Relaxed point defects in Pt3Ag2 (R-3m)

Each is one defect in a periodic cell, named by the atoms that it adds and removes. Nearby atoms may have rearranged, and its site needn't be the most stable one. Unless it was free, the lattice is the bulk crystal's, which may come from another functional.

One interstitial C atom (Ag26CPt39), relaxed in r2SCAN with the lattice free:
66
Lattice="9.7529 2.4132 0 -16.7192 4.8264 0 -27.8653 8.044 11.9066" pbc="T T T"
Pt -1.396 2.412 -0.001
Pt 6.966 2.41 0.001
Pt -16.717 4.827 0.001
Pt -11.144 4.82 -0.001
Pt -8.356 4.823 0.001
Pt -5.569 4.827 -0.001
Ag -5.579 1.614 2.369
Ag -12.531 4.02 2.392
Ag -9.753 4.007 2.372
Ag -6.968 4.013 2.372
Ag -4.182 4.026 2.392
Ag -1.395 4.014 2.392
Ag 1.392 4.01 2.369
Ag -19.515 6.441 2.372
Ag -16.711 6.434 2.372
Ag -13.921 6.436 2.369
Ag -11.149 6.439 2.372
Ag -8.358 6.433 2.372
Ag -5.56 6.438 2.372
Pt -9.801 5.592 4.731
Pt -6.908 5.604 4.731
Pt -18.118 5.69 4.731
Pt -15.275 5.656 4.738
Pt -25.079 7.985 4.738
Pt -11.193 8.071 4.738
Pt -12.532 5.637 4.762
Pt -4.172 5.637 4.768
Pt -22.301 8.043 4.762
Pt -19.515 8.043 4.768
Pt -16.714 8.032 4.762
Pt -13.931 8.042 4.764
Pt -18.107 10.445 4.768
C -8.358 6.433 5.95
Pt -23.673 7.236 7.132
Pt -20.887 7.236 7.138
Pt -15.329 7.247 7.132
Pt -12.544 7.229 7.132
Pt -30.657 9.642 7.138
Pt -19.504 9.651 7.136
Pt -16.722 9.66 7.138
Pt -18.11 7.294 7.162
Pt -9.808 7.262 7.169
Pt -27.914 9.623 7.162
Pt -25.07 9.589 7.169
Pt -22.242 9.621 7.162
Pt -33.387 9.688 7.169
Ag -29.267 8.843 9.531
Ag -26.478 8.846 9.528
Ag -23.673 8.839 9.528
Ag -20.89 8.839 9.531
Ag -12.535 8.84 9.508
Ag -18.109 8.857 9.531
Ag -15.321 8.852 9.508
Ag -36.221 11.266 9.528
Ag -33.436 11.272 9.528
Ag -30.657 11.26 9.508
Ag -27.876 11.254 9.528
Ag -25.077 11.259 9.528
Ag -22.287 11.254 9.528
Pt -34.832 10.457 11.9
Pt -32.045 10.459 11.901
Pt -26.471 10.453 11.9
Pt -23.682 10.456 11.9
Pt -41.793 12.867 11.901
Pt -30.65 12.868 11.903
Pt -27.867 12.865 11.901

One interstitial B atom (Ag26BPt39), relaxed in r2SCAN with the lattice free:
66
Lattice="9.7479 2.412 0 -16.7108 4.824 0 -27.8513 8.04 11.9251" pbc="T T T"
Ag -9.744 4.001 2.339
Ag -6.963 4.01 2.339
Ag -19.51 6.44 2.339
Ag -16.699 6.434 2.339
Ag -11.145 6.439 2.339
Ag -8.353 6.432 2.336
Ag -5.553 6.442 2.339
Ag -5.575 1.614 2.357
Ag -12.521 4.02 2.372
Ag -4.18 4.028 2.372
Ag -1.395 4.011 2.372
Ag 1.393 4.01 2.357
Ag -13.914 6.435 2.357
Pt -15.288 5.645 4.724
Pt -12.53 5.636 4.749
Pt -9.802 5.589 4.673
Pt -6.899 5.598 4.673
Pt -18.105 5.696 4.673
Pt -25.063 8.007 4.724
Pt -22.285 8.036 4.749
Pt -16.701 8.035 4.749
Pt -13.923 8.04 4.749
Pt -11.167 8.055 4.724
Pt -4.168 5.637 4.752
Pt -1.385 5.616 4.752
Pt -19.506 8.041 4.752
B -8.353 6.432 5.932
Pt -23.659 7.234 7.113
Pt -20.879 7.239 7.115
Pt -15.32 7.247 7.113
Pt -12.538 7.226 7.113
Pt -18.102 7.269 7.14
Pt -30.634 9.64 7.115
Pt -27.877 9.63 7.14
Pt -22.249 9.632 7.14
Pt -19.493 9.648 7.115
Pt -16.715 9.652 7.115
Pt -9.807 7.266 7.191
Pt -25.059 9.579 7.191
Pt -33.362 9.686 7.191
Ag -29.251 8.841 9.507
Ag -26.466 8.841 9.525
Ag -23.655 8.836 9.525
Ag -20.879 8.837 9.507
Ag -12.526 8.835 9.492
Ag -18.099 8.853 9.507
Ag -15.311 8.852 9.492
Ag -27.864 11.245 9.525
Ag -22.271 11.249 9.525
Ag -36.202 11.265 9.525
Ag -33.42 11.274 9.525
Ag -30.644 11.255 9.492
Ag -25.064 11.256 9.529
Pt -27.85 8.041 11.891
Pt -26.455 10.45 11.898
Pt -20.887 10.45 11.891
Pt -34.814 10.452 11.898
Pt -32.029 10.457 11.894
Pt -29.248 10.452 11.895
Pt -23.67 10.453 11.898
Pt -41.768 12.863 11.894
Pt -38.987 12.858 11.895
Pt -36.202 12.863 11.891
Pt -33.415 12.869 11.895
Pt -30.634 12.864 11.895
Pt -27.852 12.858 11.894

One interstitial F atom (Ag26FPt39), relaxed in r2SCAN with the lattice free:
66
Lattice="9.7393 2.4098 0 -16.6959 4.8197 0 -27.8265 8.0328 12.02" pbc="T T T"
Pt 6.96 2.409 0.006
Pt -6.95 2.418 0.055
Pt -1.444 2.386 0.091
Pt 1.401 2.402 0.055
Pt 4.225 2.372 0.091
Pt -0.007 4.817 0.055
Pt -8.337 4.879 0.091
Ag -5.576 1.615 2.403
Ag -12.521 4.012 2.398
Ag -9.737 3.999 2.403
Ag -6.95 4.029 2.432
Ag -4.174 4.019 2.398
Ag -1.401 4.012 2.432
Ag 1.394 4.016 2.428
Ag -19.496 6.427 2.414
Ag -16.678 6.433 2.403
Ag -13.901 6.416 2.432
Ag -11.119 6.407 2.414
Ag -8.333 6.443 2.414
Ag -5.558 6.426 2.398
Pt -9.734 5.564 4.725
Pt -18.035 5.653 4.725
Pt -11.179 8.059 4.725
Pt -15.293 5.619 4.793
Pt -12.522 5.617 4.815
Pt -6.948 5.622 4.815
Pt -4.171 5.622 4.8
Pt -1.395 5.617 4.793
Pt -25.037 8.026 4.801
Pt -22.259 8.041 4.793
Pt -19.478 8.037 4.815
Pt -16.689 8.038 4.801
Pt -13.917 8.032 4.801
Pt -9.736 7.229 6.788
Pt -23.649 7.227 7.184
Pt -20.853 7.24 7.176
Pt -18.079 7.239 7.178
Pt -15.303 7.229 7.184
Pt -12.53 7.228 7.178
Pt -6.951 7.211 7.176
Pt -30.621 9.64 7.189
Pt -27.84 9.645 7.176
Pt -25.035 9.629 7.178
Pt -22.252 9.625 7.189
Pt -16.692 9.64 7.184
Pt -19.467 9.651 7.189
F -26.432 12.049 8.789
Ag -29.235 8.792 9.582
Ag -23.614 8.762 9.58
Ag -15.302 8.835 9.589
Ag -12.489 8.801 9.57
Ag -26.417 8.879 9.57
Ag -20.894 8.875 9.582
Ag -18.038 8.903 9.58
Ag -33.434 11.236 9.57
Ag -22.211 11.249 9.582
Ag -30.688 11.252 9.581
Ag -28.055 11.117 9.851
Ag -24.814 11.109 9.851
Ag -36.167 11.51 9.851
Pt -27.813 8.051 12.009
Pt -32.019 10.442 12.009
Pt -38.943 12.834 12.009
Pt -30.609 12.849 12.001
Pt -41.733 12.851 12.001
Pt -33.39 12.856 12.001

One interstitial He atom (Ag26HePt39), relaxed in r2SCAN with the lattice free:
66
Lattice="9.7455 2.4114 0 -16.7065 4.8227 0 -27.8441 8.0379 11.9299" pbc="T T T"
Pt -1.403 2.396 0.017
Pt 1.39 2.406 0.011
Pt 6.928 2.409 0.011
Pt -13.947 4.805 0.017
Pt -11.152 4.807 0.017
Pt -8.373 4.818 0.017
Pt -5.59 4.793 0.011
Pt -2.803 4.815 0.017
Pt -0.023 4.808 0.017
Pt -6.98 7.222 0.011
Pt 4.159 2.346 0.131
Pt -7.026 2.425 0.131
Pt -4.15 2.426 0.131
Ag -12.545 4.012 2.411
Ag -9.761 4.001 2.411
Ag -6.979 4.018 2.441
Ag -4.199 4.022 2.439
Ag -1.417 4.007 2.411
Ag 1.362 3.995 2.439
Ag -19.5 6.411 2.441
Ag -16.727 6.416 2.4
Ag -13.951 6.413 2.441
Ag -11.141 6.414 2.439
Ag -8.37 6.417 2.4
Ag -5.588 6.42 2.4
Ag -12.548 8.829 2.447
Pt -18.114 5.611 4.782
Pt -15.338 5.612 4.782
Pt -12.539 5.617 4.797
Pt -9.762 5.609 4.789
Pt -6.979 5.619 4.782
Pt -4.192 5.619 4.789
Pt -25.081 8.016 4.797
Pt -22.295 8.019 4.804
Pt -19.517 8.032 4.797
Pt -16.731 8.026 4.789
Pt -13.935 8.028 4.804
Pt -11.161 8.029 4.804
Pt -18.117 10.437 4.794
Pt -18.142 7.231 7.117
Pt -15.312 7.23 7.118
Pt -9.782 7.235 7.118
Pt -6.98 7.222 7.136
Pt -30.627 9.65 7.117
Pt -25.074 9.607 7.117
Pt -22.297 9.61 7.118
Pt -23.682 7.219 7.176
Pt -20.906 7.219 7.176
Pt -12.548 7.226 7.176
Pt -27.855 9.634 7.16
Pt -19.515 9.639 7.16
Pt -16.728 9.625 7.16
Ag -25.242 11.147 9.396
Ag -22.131 11.145 9.396
Ag -33.431 11.429 9.396
Ag -29.219 8.837 9.546
Ag -26.482 8.794 9.546
Ag -18.142 8.856 9.546
Ag -20.879 8.777 9.552
Ag -23.675 8.868 9.566
Ag -15.299 8.875 9.552
Ag -36.188 11.211 9.566
Ag -30.687 11.231 9.566
Ag -27.92 11.247 9.552
Ag -29.255 13.652 9.556
He -23.686 12.044 10.346

One interstitial O atom (Ag26OPt39), relaxed in r2SCAN with the lattice free:
66
Lattice="9.777 2.4192 0 -16.7606 4.8384 0 -27.9343 8.0639 11.9158" pbc="T T T"
Pt 1.13 2.282 0.025
Pt 4.445 2.254 0.025
Pt -1.49 2.413 0.021
Pt 7.04 2.409 0.031
Pt -6.965 2.72 0.025
Pt -11.118 4.758 0.021
Pt -8.396 4.889 0.031
Pt -5.542 4.924 0.021
Pt -7.016 7.215 0.031
Ag -5.588 1.616 2.372
Ag -12.566 4.029 2.404
Ag -9.765 4.014 2.415
Ag -4.186 4.035 2.404
Ag -1.398 4.031 2.404
Ag 1.398 4.027 2.372
Ag -19.572 6.452 2.415
Ag -13.96 6.452 2.372
Ag -8.378 6.451 2.444
Ag -5.573 6.468 2.415
Ag -6.973 4.064 2.459
Ag -16.79 6.442 2.459
Ag -11.148 6.427 2.459
Pt -13.965 8.064 4.737
Pt -12.571 5.643 4.782
Pt -9.779 5.633 4.789
Pt -6.969 5.646 4.789
Pt -4.182 5.643 4.784
Pt -18.162 5.654 4.789
Pt -15.337 5.655 4.765
Pt -25.141 8.037 4.765
Pt -22.342 8.061 4.782
Pt -19.553 8.069 4.784
Pt -16.757 8.067 4.782
Pt -11.192 8.079 4.765
Pt -18.158 10.478 4.784
Pt -16.714 4.862 7.053
Pt -23.742 7.24 7.129
Pt -20.956 7.269 7.142
Pt -18.154 7.265 7.135
Pt -15.347 7.265 7.129
Pt -12.582 7.266 7.129
Pt -9.817 7.284 7.053
Pt -25.14 9.626 7.053
Pt -30.711 9.677 7.142
Pt -27.939 9.673 7.135
Pt -22.339 9.672 7.135
Pt -19.551 9.676 7.149
Pt -16.764 9.664 7.142
Ag -25.138 11.289 9.2
Ag -29.325 8.87 9.524
Ag -26.535 8.866 9.499
Ag -23.737 8.863 9.488
Ag -20.95 8.873 9.524
Ag -18.156 8.867 9.524
Ag -15.357 8.877 9.515
Ag -12.564 8.862 9.515
Ag -36.316 11.291 9.499
Ag -33.515 11.296 9.488
Ag -30.734 11.29 9.515
Ag -27.94 11.289 9.488
Ag -22.341 11.292 9.499
O -25.138 11.289 11.403
Pt -32.161 10.484 11.912
Pt -41.879 12.935 11.912
Pt -30.725 12.902 11.912
Pt -27.913 12.868 11.912
